Relaxed structures from a DFT study of F on S's site beside a vacancy of S across the layer in free-standing monolayer 2H-MoS2

They can include metastable forms and reference structures, such as a clean host or a free molecule. Learned potentials proposed many of the starting structures, and made any amorphous part.

A slab (FMo36S70, charge -1), relaxed in HSE06:
107
Lattice="18.902 0 0 -9.451 16.3696 0 0 0 19" pbc="T T F"
S 6.271 1.828 7.941
S 9.449 1.818 7.925
S 12.626 1.812 7.932
S 15.822 1.779 7.925
S 7.874 4.546 7.925
S 11.038 4.541 7.917
S 14.21 4.523 7.928
S -3.126 7.227 7.922
S 0.009 7.222 7.94
S 3.144 7.241 7.94
S 6.299 7.274 7.925
S 9.455 7.279 7.913
S 12.614 7.267 7.911
S -4.727 10.003 7.912
S -1.575 9.984 7.919
S 1.573 9.983 7.926
S 4.724 10.002 7.924
S 7.876 10.019 7.916
S 11.025 10.02 7.911
S -3.165 12.74 7.919
S -0.006 12.727 7.922
S 3.148 12.729 7.927
S -6.329 12.779 7.922
S 6.309 12.759 7.931
S 9.448 12.777 7.927
S -4.762 15.493 7.941
S -1.592 15.467 7.926
S 1.572 15.459 7.928
S 4.726 15.461 7.942
S 7.878 15.549 7.925
S 3.058 1.863 7.981
S -1.512 4.387 7.985
S 1.569 4.432 7.988
S 4.716 4.541 7.954
S -7.976 15.602 7.982
Mo 6.287 0.006 9.481
Mo 3.131 0.051 9.506
Mo 18.758 0.153 9.506
Mo 17.37 2.529 9.514
Mo 4.712 2.736 9.512
Mo 7.874 2.729 9.474
Mo 11.036 2.725 9.468
Mo 14.206 2.712 9.485
Mo -3.123 5.408 9.483
Mo 0.03 5.406 9.503
Mo 3.151 5.437 9.512
Mo 12.617 5.447 9.462
Mo 6.307 5.46 9.481
Mo 9.46 5.458 9.463
Mo -4.713 8.171 9.456
Mo -1.568 8.159 9.468
Mo 1.573 8.165 9.48
Mo 4.725 8.181 9.473
Mo 7.881 8.194 9.462
Mo 11.034 8.191 9.454
Mo -6.306 10.933 9.456
Mo -3.154 10.91 9.458
Mo -0.004 10.902 9.465
Mo 3.146 10.906 9.47
Mo 6.303 10.925 9.466
Mo 9.451 10.935 9.461
Mo -1.585 13.641 9.466
Mo 1.568 13.636 9.471
Mo 4.72 13.642 9.48
Mo -7.903 13.694 9.482
Mo -4.741 13.66 9.469
Mo 7.879 13.68 9.483
Mo -0.007 16.368 9.471
Mo 3.147 16.365 9.481
Mo 6.292 16.367 9.509
Mo 1.55 2.697 9.604
F 0.025 1.838 10.846
S 6.306 1.822 11.033
S 9.455 1.819 11.015
S 12.608 1.82 11.021
S -1.548 4.448 11.023
S 11.038 4.548 11.009
S 14.191 4.538 11.017
S 4.744 4.557 11.048
S 7.89 4.551 11.018
S -3.14 7.247 11.01
S -0.002 7.251 11.027
S 3.155 7.276 11.032
S 6.311 7.286 11.017
S 9.462 7.283 11.004
S 12.611 7.274 11.001
S -4.73 10.002 10.998
S -1.582 9.991 11.006
S 1.569 9.995 11.016
S 4.729 10.006 11.014
S 7.883 10.016 11.008
S 11.029 10.015 11
S -3.163 12.73 11.007
S -0.011 12.723 11.012
S 3.141 12.723 11.019
S 6.307 12.741 11.019
S -6.32 12.757 11.01
S 9.451 12.754 11.016
S 4.704 15.448 11.043
S -7.949 15.538 11.021
S -4.742 15.467 11.03
S -1.583 15.457 11.018
S 1.563 15.455 11.02
S 3.158 1.821 11.089
S 15.771 1.811 11.073
S 1.579 4.542 11.084
S 7.884 15.489 11.067

A slab (FMo36S70, charge -1), relaxed in HSE06:
107
Lattice="18.902 0 0 -9.451 16.3696 0 0 0 19" pbc="T T F"
S 6.272 1.827 7.939
S 9.45 1.82 7.925
S 12.628 1.817 7.933
S 15.83 1.803 7.945
S 7.874 4.547 7.926
S 11.039 4.543 7.922
S 14.209 4.527 7.938
S -3.129 7.233 7.933
S 0.008 7.234 7.942
S 3.143 7.246 7.939
S 6.3 7.273 7.926
S 9.456 7.278 7.92
S 12.614 7.268 7.921
S -4.727 10.003 7.921
S -1.575 9.988 7.923
S 1.574 9.989 7.926
S 4.726 10.002 7.925
S 7.879 10.016 7.922
S 11.026 10.017 7.921
S -3.163 12.739 7.923
S -0.005 12.729 7.922
S 3.152 12.731 7.925
S -6.327 12.771 7.933
S 6.312 12.754 7.933
S 9.45 12.769 7.938
S -4.757 15.487 7.942
S -1.588 15.466 7.926
S 1.576 15.461 7.925
S 4.736 15.465 7.941
S 7.901 15.534 7.944
S 3.057 1.855 7.976
S -1.516 4.417 7.982
S 1.561 4.447 7.977
S 4.713 4.539 7.951
S -7.96 15.576 7.982
Mo 3.132 0.042 9.505
Mo 6.29 0.005 9.48
Mo 9.447 -0.001 9.469
Mo 15.757 0.002 9.505
Mo 18.815 0.101 9.534
Mo 17.373 2.603 9.533
Mo 4.709 2.733 9.507
Mo 7.872 2.729 9.473
Mo 11.036 2.726 9.47
Mo 14.204 2.716 9.491
Mo -3.123 5.415 9.493
Mo 0.028 5.42 9.505
Mo 3.146 5.439 9.507
Mo 12.616 5.448 9.47
Mo 6.304 5.458 9.48
Mo 9.459 5.457 9.467
Mo -4.714 8.173 9.466
Mo -1.568 8.167 9.475
Mo 1.575 8.173 9.48
Mo 4.725 8.181 9.474
Mo 7.88 8.191 9.467
Mo 11.034 8.189 9.464
Mo -6.304 10.928 9.466
Mo -3.152 10.912 9.465
Mo -0.002 10.907 9.467
Mo 3.148 10.91 9.47
Mo 6.303 10.922 9.47
Mo 9.452 10.929 9.471
Mo -1.581 13.642 9.467
Mo 1.572 13.639 9.469
Mo 4.724 13.643 9.478
Mo -7.898 13.684 9.493
Mo -4.737 13.656 9.475
Mo 7.879 13.67 9.492
Mo 3.151 16.367 9.478
Mo 1.541 2.707 9.584
F 0.01 1.824 10.832
S 6.303 1.821 11.031
S 9.454 1.819 11.015
S 12.607 1.817 11.023
S -1.545 4.483 11.049
S 7.886 4.549 11.019
S 11.035 4.546 11.014
S 14.189 4.539 11.026
S 4.738 4.554 11.042
S -3.14 7.254 11.019
S 0.003 7.262 11.031
S 3.154 7.275 11.031
S 6.308 7.282 11.019
S 9.459 7.279 11.01
S 12.61 7.274 11.011
S -4.726 10.003 11.008
S -1.578 9.997 11.012
S 1.573 10 11.017
S 4.727 10.005 11.015
S 7.88 10.011 11.014
S 11.03 10.011 11.011
S -3.157 12.732 11.012
S -0.006 12.728 11.013
S 3.144 12.727 11.018
S 6.302 12.736 11.023
S 9.45 12.745 11.027
S -6.313 12.751 11.019
S -7.916 15.518 11.048
S -4.736 15.468 11.031
S -1.579 15.459 11.017
S 1.568 15.457 11.018
S 4.714 15.453 11.034
S 3.147 1.822 11.08
S 15.769 1.809 11.071
S 1.577 4.542 11.08
S 7.876 15.478 11.072

A slab (FMo36S70, charge -2, net moment 1 μB), relaxed in r2SCAN+rVV10:
107
Lattice="19.0338 0 0 -9.5169 16.4837 0 0 0 19" pbc="T T F"
S 6.313 1.84 7.929
S 9.512 1.83 7.909
S 12.71 1.825 7.906
S 15.926 1.803 7.898
S 4.749 4.573 7.946
S 7.93 4.578 7.913
S 11.118 4.573 7.902
S 14.311 4.554 7.908
S -3.142 7.281 7.906
S 0.01 7.264 7.932
S 3.164 7.292 7.93
S 6.344 7.325 7.913
S 9.524 7.331 7.901
S 12.707 7.321 7.898
S 1.58 10.048 7.913
S -4.756 10.074 7.899
S -1.585 10.053 7.906
S 4.755 10.069 7.91
S 7.933 10.09 7.902
S 11.108 10.092 7.898
S -3.188 12.83 7.906
S -0.012 12.813 7.906
S 3.163 12.811 7.906
S 6.351 12.843 7.907
S -6.368 12.87 7.906
S 9.514 12.866 7.908
S -4.804 15.606 7.932
S -1.609 15.574 7.913
S 1.574 15.563 7.906
S 4.746 15.56 7.904
S 7.941 15.642 7.901
S 3.073 1.878 7.982
S -1.506 4.4 7.968
S 1.578 4.462 7.986
S -8.044 15.73 7.969
Mo 11.116 8.25 9.449
Mo 6.328 0.005 9.478
Mo 3.148 0.057 9.511
Mo 18.847 0.219 9.477
Mo 17.532 2.479 9.477
Mo 7.929 2.748 9.469
Mo 11.114 2.739 9.457
Mo 14.296 2.734 9.467
Mo 4.747 2.756 9.512
Mo -3.14 5.443 9.463
Mo 0.035 5.44 9.51
Mo 3.175 5.477 9.513
Mo 6.353 5.499 9.477
Mo 9.529 5.495 9.457
Mo 12.711 5.486 9.453
Mo -4.738 8.23 9.451
Mo -1.576 8.215 9.465
Mo 1.583 8.222 9.478
Mo 4.758 8.239 9.469
Mo 7.938 8.252 9.457
Mo -6.344 11.013 9.451
Mo -3.174 10.987 9.453
Mo -0.006 10.978 9.46
Mo 3.164 10.981 9.462
Mo 6.344 11.004 9.457
Mo 9.521 11.013 9.453
Mo -1.597 13.735 9.46
Mo 1.575 13.729 9.459
Mo 4.748 13.734 9.461
Mo -7.958 13.792 9.464
Mo -4.774 13.757 9.465
Mo 7.932 13.763 9.468
Mo -0.01 16.48 9.462
Mo 3.165 16.476 9.461
Mo 6.323 16.473 9.47
Mo 1.558 2.721 9.622
S 6.353 1.834 11.038
S 9.524 1.829 11.014
S 12.701 1.825 11.016
F 0.162 1.919 10.982
S -1.549 4.445 11.016
S 7.949 4.583 11.021
S 11.121 4.577 11.007
S 14.299 4.565 11.01
S -3.157 7.289 11.011
S -0.003 7.302 11.036
S 3.179 7.33 11.038
S 6.357 7.339 11.021
S 9.531 7.335 11.005
S 12.705 7.325 11.002
S -4.76 10.072 11.001
S -1.593 10.06 11.01
S 1.579 10.066 11.02
S 4.761 10.08 11.015
S 7.939 10.091 11.007
S 11.11 10.088 11.002
S -3.185 12.819 11.01
S -0.012 12.813 11.013
S 3.161 12.813 11.014
S 6.346 12.836 11.016
S 9.517 12.849 11.01
S -6.368 12.853 11.011
S -4.778 15.575 11.038
S -1.595 15.563 11.02
S 1.575 15.561 11.014
S 4.738 15.556 11.025
S -8.027 15.668 11.015
S 3.184 1.839 11.102
S 15.901 1.803 11.054
S 1.598 4.578 11.099
S 4.78 4.59 11.055
S 7.928 15.621 11.052

A slab (FMo36S70, charge -2, net moment 1 μB), relaxed in r2SCAN+rVV10:
107
Lattice="19.0338 0 0 -9.5169 16.4837 0 0 0 19" pbc="T T F"
S 3.117 1.804 7.907
S 6.323 1.826 7.922
S 9.518 1.831 7.915
S 12.715 1.835 7.929
S 4.722 4.559 7.929
S 7.916 4.575 7.911
S 11.105 4.579 7.917
S 14.286 4.571 7.944
S -3.164 7.296 7.929
S -0.007 7.272 7.933
S 3.145 7.275 7.92
S 6.331 7.32 7.909
S 9.511 7.332 7.908
S 12.689 7.325 7.917
S -4.76 10.075 7.916
S -1.584 10.051 7.916
S 1.585 10.051 7.913
S 4.756 10.07 7.91
S 7.929 10.092 7.909
S 11.099 10.093 7.912
S -3.168 12.815 7.915
S 0.006 12.812 7.912
S 3.182 12.823 7.913
S -6.358 12.855 7.925
S 6.365 12.862 7.919
S 9.515 12.874 7.926
S -4.759 15.57 7.929
S -1.582 15.564 7.915
S 1.6 15.57 7.916
S 4.788 15.594 7.933
S -7.949 15.667 7.93
S 15.946 1.863 7.959
S 1.523 4.407 7.988
S -1.578 4.469 7.97
S 8.013 15.699 7.967
Mo 3.193 0.019 9.501
Mo 12.698 0 9.478
Mo 15.872 0.05 9.502
Mo 0.088 0.157 9.506
Mo 1.569 2.534 9.523
Mo 4.731 2.731 9.487
Mo 7.924 2.745 9.466
Mo 11.106 2.748 9.471
Mo 14.289 2.748 9.506
Mo -0.037 5.443 9.502
Mo 3.139 5.446 9.491
Mo 6.328 5.489 9.466
Mo 9.509 5.497 9.463
Mo 12.685 5.497 9.478
Mo 15.864 5.476 9.507
Mo -4.758 8.239 9.471
Mo -1.581 8.223 9.478
Mo 1.576 8.216 9.471
Mo 4.743 8.226 9.462
Mo 7.922 8.249 9.459
Mo 11.097 8.25 9.463
Mo -6.349 11.005 9.466
Mo -3.166 10.982 9.467
Mo 0.002 10.977 9.465
Mo 3.171 10.984 9.461
Mo 6.344 11.006 9.461
Mo 9.513 11.016 9.465
Mo -4.747 13.737 9.476
Mo -1.579 13.729 9.467
Mo 1.592 13.733 9.465
Mo -7.941 13.786 9.486
Mo 4.765 13.75 9.471
Mo 7.945 13.787 9.487
Mo -3.166 16.474 9.475
Mo 0.006 16.479 9.467
Mo 17.451 2.72 9.586
F -0.05 1.857 10.841
S 6.343 1.829 11.026
S 9.514 1.83 11.018
S 12.683 1.831 11.035
S 1.552 4.467 11.03
S 4.744 4.569 11.027
S 7.92 4.579 11.017
S 11.092 4.581 11.022
S 14.261 4.586 11.048
S -3.176 7.326 11.036
S -0.001 7.3 11.035
S 3.157 7.296 11.024
S 6.335 7.326 11.013
S 9.507 7.334 11.013
S 12.68 7.335 11.022
S -4.762 10.079 11.018
S -1.582 10.063 11.022
S 1.589 10.059 11.016
S 4.757 10.07 11.011
S 7.926 10.087 11.011
S 11.097 10.089 11.015
S -6.353 12.839 11.023
S -3.161 12.811 11.023
S 0.008 12.811 11.018
S 3.177 12.816 11.016
S 6.355 12.843 11.022
S 9.515 12.85 11.025
S -4.738 15.558 11.041
S -1.575 15.56 11.023
S 1.59 15.562 11.023
S 4.767 15.574 11.036
S 7.983 15.644 11.036
S 3.173 1.817 11.088
S 15.853 1.834 11.093
S -1.591 4.568 11.087
S -7.934 15.614 11.064

A slab (FMo36S70, charge -2, net moment 3 μB), relaxed in r2SCAN+rVV10:
107
Lattice="19.0338 0 0 -9.5169 16.4837 0 0 0 19" pbc="T T F"
S 3.124 1.824 7.9
S 6.336 1.824 7.909
S 9.526 1.828 7.915
S 12.726 1.828 7.936
S 1.555 4.536 7.901
S 4.744 4.57 7.912
S 7.932 4.575 7.909
S 11.12 4.574 7.922
S -3.155 7.284 7.939
S -0.006 7.294 7.934
S 3.162 7.32 7.91
S 6.343 7.328 7.909
S 9.523 7.329 7.916
S 12.701 7.319 7.926
S -4.76 10.072 7.928
S -1.589 10.062 7.923
S 1.582 10.068 7.916
S 4.76 10.082 7.916
S 7.935 10.09 7.922
S 11.103 10.087 7.927
S -3.183 12.822 7.923
S -0.002 12.818 7.918
S 3.177 12.826 7.922
S -6.372 12.857 7.94
S 6.361 12.854 7.936
S -4.787 15.577 7.933
S -1.591 15.565 7.916
S 1.594 15.568 7.922
S 4.781 15.581 7.948
S 15.971 1.832 7.989
S -1.541 4.441 7.988
S 14.308 4.559 7.951
S 9.517 12.859 7.951
S -8.026 15.676 7.988
S 7.987 15.663 7.991
Mo 3.15 0.025 9.497
Mo 6.339 -0.001 9.472
Mo 15.867 0.004 9.532
Mo 1.592 2.745 9.457
Mo 4.747 2.739 9.462
Mo 7.928 2.742 9.463
Mo 11.113 2.741 9.475
Mo 14.299 2.739 9.513
Mo -3.147 5.459 9.514
Mo 0.01 5.461 9.497
Mo 3.16 5.487 9.462
Mo 6.34 5.492 9.459
Mo 9.52 5.492 9.467
Mo 12.702 5.488 9.485
Mo -4.748 8.232 9.481
Mo -1.58 8.231 9.484
Mo 1.583 8.236 9.472
Mo 4.753 8.241 9.463
Mo 7.93 8.246 9.467
Mo 11.107 8.244 9.474
Mo -6.348 11.002 9.481
Mo -3.172 10.989 9.477
Mo -0.002 10.986 9.472
Mo 3.169 10.989 9.47
Mo 6.345 11.001 9.476
Mo 9.518 11.004 9.485
Mo -4.764 13.746 9.483
Mo -1.589 13.735 9.472
Mo 1.584 13.734 9.474
Mo 4.756 13.741 9.489
Mo -7.949 13.777 9.515
Mo 7.936 13.761 9.514
Mo -0.001 16.479 9.47
Mo 3.176 16.478 9.489
Mo -0.033 0.106 9.598
Mo -1.515 2.665 9.599
F -0.254 1.689 11.015
S 6.335 1.833 11.02
S 9.514 1.829 11.021
S 12.689 1.828 11.044
S 1.576 4.539 11.049
S 4.75 4.573 11.009
S 7.926 4.576 11.015
S 11.103 4.575 11.027
S -3.162 7.313 11.043
S 0.007 7.313 11.035
S 3.169 7.316 11.021
S 6.34 7.322 11.015
S 9.515 7.325 11.021
S 12.693 7.325 11.032
S -4.758 10.074 11.03
S -1.584 10.071 11.031
S 1.585 10.068 11.025
S 4.756 10.071 11.022
S 7.928 10.075 11.028
S 11.105 10.077 11.032
S -6.35 12.836 11.043
S -3.173 12.822 11.031
S -0.003 12.818 11.027
S 3.165 12.814 11.031
S 6.342 12.822 11.045
S -4.764 15.579 11.035
S -1.59 15.568 11.025
S 1.577 15.563 11.031
S 3.136 1.84 11.05
S 15.864 1.824 11.1
S -1.549 4.541 11.084
S 14.282 4.574 11.054
S 9.516 12.829 11.054
S -7.944 15.621 11.084
S 4.744 15.559 11.059
S 7.927 15.576 11.099

A slab (FMo36S70, charge -1, net moment 2 μB), relaxed in HSE06:
107
Lattice="18.902 0 0 -9.451 16.3696 0 0 0 19" pbc="T T F"
S 6.268 1.824 7.94
S 9.452 1.822 7.929
S 12.635 1.824 7.94
S 7.868 4.545 7.93
S 11.036 4.545 7.93
S 14.202 4.534 7.949
S -3.136 7.246 7.94
S 0.001 7.246 7.945
S 3.139 7.246 7.941
S 6.295 7.27 7.931
S 9.452 7.276 7.928
S 12.609 7.27 7.93
S -4.727 10.004 7.929
S -1.574 9.995 7.928
S 1.577 9.995 7.928
S 4.729 10.003 7.93
S 7.879 10.013 7.932
S 11.025 10.013 7.931
S -3.159 12.738 7.928
S 0.001 12.733 7.925
S 3.16 12.737 7.929
S -6.321 12.759 7.941
S 6.322 12.759 7.942
S -4.751 15.476 7.946
S -1.583 15.466 7.928
S 1.585 15.466 7.928
S 4.753 15.476 7.947
S 3.049 1.835 7.975
S 15.855 1.834 7.975
S -1.536 4.452 7.974
S 1.539 4.452 7.975
S 4.702 4.534 7.95
S 9.451 12.761 7.951
S -7.94 15.542 7.975
S 7.941 15.541 7.977
Mo 3.128 0.014 9.509
Mo 6.292 0.003 9.481
Mo 9.452 0.001 9.472
Mo 12.611 0.002 9.482
Mo 15.776 0.014 9.509
Mo 4.697 2.726 9.504
Mo 7.868 2.727 9.476
Mo 11.036 2.727 9.476
Mo 14.206 2.726 9.504
Mo -3.132 5.434 9.503
Mo 0.001 5.431 9.508
Mo 3.134 5.434 9.505
Mo 6.294 5.453 9.482
Mo 9.452 5.455 9.474
Mo 12.61 5.453 9.481
Mo -4.718 8.179 9.476
Mo -1.571 8.177 9.481
Mo 1.573 8.177 9.481
Mo 4.721 8.179 9.477
Mo 7.875 8.186 9.475
Mo 11.029 8.187 9.474
Mo -6.303 10.922 9.476
Mo -3.149 10.914 9.472
Mo 0.001 10.912 9.471
Mo 3.151 10.914 9.473
Mo 6.304 10.922 9.478
Mo 9.452 10.922 9.483
Mo -4.731 13.649 9.482
Mo -1.577 13.643 9.471
Mo 1.578 13.643 9.471
Mo 4.732 13.649 9.483
Mo -7.887 13.668 9.505
Mo 7.888 13.668 9.507
Mo 0.001 0.072 9.563
Mo -1.513 2.693 9.562
Mo 1.514 2.694 9.562
F 0.001 1.82 10.838
S 6.295 1.819 11.03
S 9.452 1.819 11.018
S 12.609 1.819 11.03
S 4.723 4.546 11.039
S 7.876 4.545 11.022
S 11.029 4.545 11.022
S 14.182 4.546 11.038
S -3.145 7.271 11.029
S 0.001 7.273 11.034
S 3.147 7.271 11.031
S 6.299 7.276 11.023
S 9.452 7.276 11.019
S 12.606 7.276 11.022
S -4.724 10.005 11.018
S -1.574 10.005 11.019
S 1.575 10.005 11.02
S 4.726 10.005 11.019
S 7.876 10.006 11.023
S 11.029 10.006 11.023
S -6.303 12.739 11.031
S -3.149 12.733 11.019
S 0 12.733 11.016
S 3.15 12.733 11.02
S 6.304 12.739 11.032
S 9.452 12.736 11.04
S -4.727 15.463 11.034
S -1.574 15.461 11.019
S 1.576 15.461 11.02
S 4.729 15.463 11.035
S 3.126 1.816 11.074
S 15.777 1.816 11.074
S -1.558 4.529 11.073
S 1.56 4.529 11.074
S -7.884 15.484 11.075
S 7.886 15.485 11.075

A slab (FMo36S70, charge -2, net moment 1 μB), relaxed in HSE06:
107
Lattice="18.902 0 0 -9.451 16.3696 0 0 0 19" pbc="T T F"
S 6.255 1.812 7.931
S 9.443 1.817 7.919
S 12.626 1.824 7.933
S 4.678 4.519 7.935
S 7.852 4.538 7.918
S 11.023 4.544 7.92
S 14.188 4.541 7.947
S -3.141 7.249 7.931
S -0.008 7.244 7.937
S 3.128 7.242 7.926
S 6.282 7.265 7.916
S 9.44 7.274 7.913
S 12.6 7.271 7.919
S -4.723 9.998 7.917
S -1.57 9.992 7.917
S 1.579 9.995 7.916
S 4.729 10.008 7.916
S 7.873 10.015 7.917
S 11.021 10.012 7.915
S -6.305 12.745 7.927
S -3.144 12.726 7.915
S 0.01 12.73 7.913
S 3.169 12.743 7.918
S 6.334 12.779 7.929
S 9.448 12.766 7.938
S -7.879 15.507 7.918
S -4.726 15.451 7.931
S -1.572 15.458 7.917
S 1.592 15.466 7.918
S 4.765 15.489 7.939
S 3.035 1.789 7.96
S 15.844 1.861 7.974
S 1.51 4.441 7.962
S -1.558 4.456 7.972
S 7.999 15.596 8.01
Mo 12.614 0.002 9.474
Mo 0.189 0.096 9.544
Mo 15.769 0.053 9.502
Mo 1.47 2.654 9.527
Mo 4.676 2.712 9.488
Mo 7.855 2.72 9.463
Mo 11.024 2.727 9.466
Mo 14.188 2.734 9.502
Mo -0.027 5.435 9.502
Mo 3.117 5.427 9.488
Mo 6.275 5.444 9.465
Mo 15.756 5.446 9.502
Mo 9.437 5.453 9.46
Mo 12.594 5.457 9.473
Mo -1.574 8.181 9.473
Mo 1.567 8.177 9.469
Mo 4.713 8.179 9.461
Mo 7.864 8.184 9.458
Mo 11.019 8.187 9.46
Mo 14.177 8.18 9.465
Mo -6.3 10.913 9.462
Mo -3.143 10.908 9.461
Mo 0.006 10.911 9.46
Mo 3.154 10.916 9.459
Mo 6.306 10.932 9.462
Mo 9.449 10.923 9.466
Mo -4.71 13.633 9.471
Mo -1.566 13.635 9.461
Mo 1.585 13.644 9.46
Mo -7.871 13.657 9.487
Mo 4.742 13.658 9.47
Mo 7.902 13.687 9.495
Mo -6.302 16.315 9.502
Mo -3.149 16.356 9.472
Mo 0.005 16.365 9.462
Mo -1.559 2.728 9.587
F -0.035 1.848 10.837
S 6.277 1.811 11.014
S 9.44 1.816 11.006
S 12.593 1.82 11.023
S 4.699 4.533 11.019
S 7.857 4.54 11.006
S 11.012 4.546 11.01
S 14.161 4.555 11.034
S -3.154 7.281 11.023
S -0.004 7.276 11.026
S 3.138 7.264 11.014
S 6.286 7.27 11.004
S 9.439 7.275 11.003
S 12.593 7.281 11.01
S -4.723 10.002 11.006
S -1.569 10.005 11.01
S 1.58 10.005 11.007
S 4.728 10.008 11.003
S 7.871 10.007 11.005
S 11.023 10.006 11.007
S -6.293 12.723 11.015
S -3.135 12.721 11.011
S 0.011 12.729 11.006
S 3.16 12.736 11.006
S 9.454 12.74 11.021
S 6.317 12.756 11.017
S -4.7 15.436 11.033
S -1.563 15.452 11.01
S 1.581 15.459 11.011
S 4.74 15.47 11.026
S 7.947 15.537 11.028
S 3.104 1.789 11.053
S 15.742 1.822 11.079
S 1.539 4.51 11.053
S -1.581 4.559 11.081
S -7.842 15.439 11.087

A slab (FMo36S70, charge -2, net moment 1 μB), relaxed in HSE06:
107
Lattice="18.902 0 0 -9.451 16.3696 0 0 0 19" pbc="T T F"
S 6.269 1.828 7.936
S 9.447 1.818 7.913
S 12.622 1.813 7.91
S 15.816 1.789 7.905
S 7.875 4.547 7.918
S 11.04 4.542 7.906
S 14.212 4.524 7.913
S -3.121 7.23 7.912
S 0.011 7.214 7.94
S 3.143 7.242 7.936
S 6.3 7.275 7.918
S 9.458 7.28 7.906
S 12.618 7.271 7.902
S -4.724 10.005 7.905
S -1.575 9.983 7.912
S 1.569 9.979 7.918
S 4.723 10.001 7.914
S 7.878 10.02 7.907
S 11.03 10.022 7.903
S -3.168 12.742 7.912
S -0.013 12.724 7.91
S 3.14 12.723 7.91
S -6.326 12.781 7.913
S 6.307 12.755 7.912
S 9.448 12.776 7.914
S -4.772 15.499 7.941
S -1.599 15.466 7.917
S 1.562 15.456 7.91
S 4.711 15.452 7.908
S 7.885 15.535 7.909
S 3.051 1.868 7.997
S -1.492 4.37 7.979
S 1.569 4.431 8
S 4.716 4.542 7.952
S -7.988 15.624 7.982
Mo 12.622 5.449 9.449
Mo -4.707 8.172 9.448
Mo 11.038 8.192 9.446
Mo -6.302 10.936 9.448
Mo 9.454 10.936 9.45
Mo 6.285 0.006 9.476
Mo 3.128 0.055 9.514
Mo 18.711 0.214 9.485
Mo 17.407 2.457 9.48
Mo 4.718 2.739 9.512
Mo 7.876 2.729 9.466
Mo 11.037 2.721 9.453
Mo 14.196 2.716 9.463
Mo -3.119 5.404 9.462
Mo 0.035 5.406 9.513
Mo 3.156 5.443 9.512
Mo 6.31 5.462 9.475
Mo 9.463 5.458 9.453
Mo -1.566 8.159 9.463
Mo 1.572 8.167 9.476
Mo 4.726 8.184 9.466
Mo 7.883 8.196 9.453
Mo -3.153 10.911 9.451
Mo -0.006 10.903 9.457
Mo 3.143 10.905 9.458
Mo 6.3 10.927 9.454
Mo -1.586 13.641 9.457
Mo 1.563 13.634 9.455
Mo 4.714 13.638 9.457
Mo -7.905 13.695 9.464
Mo -4.742 13.662 9.464
Mo 7.877 13.667 9.466
Mo -0.01 16.366 9.458
Mo 3.142 16.361 9.457
Mo 6.274 16.356 9.469
Mo 1.551 2.708 9.636
S 6.313 1.822 11.028
S 9.459 1.817 11.003
S 12.613 1.812 11.003
S 15.786 1.788 11.045
F 0.186 1.913 11.005
S -1.541 4.416 11.009
S 11.044 4.545 10.995
S 14.198 4.534 10.999
S 4.75 4.561 11.045
S 7.895 4.552 11.009
S -3.136 7.238 11
S -0.003 7.256 11.028
S 3.158 7.283 11.028
S 6.314 7.29 11.009
S 9.466 7.284 10.994
S 12.616 7.274 10.99
S -4.728 10.002 10.99
S -1.582 9.992 10.999
S 1.568 9.998 11.009
S 4.728 10.011 11.003
S 7.883 10.021 10.996
S 11.032 10.017 10.991
S -3.163 12.731 10.999
S -0.012 12.725 11.001
S 3.138 12.725 11.002
S 6.301 12.746 11.004
S -6.325 12.763 11.001
S 9.451 12.759 11.001
S 4.701 15.446 11.014
S -4.741 15.466 11.029
S -1.583 15.456 11.009
S 1.563 15.453 11.002
S 7.866 15.51 11.045
S -7.97 15.555 11.01
S 3.176 1.825 11.098
S 1.591 4.561 11.096
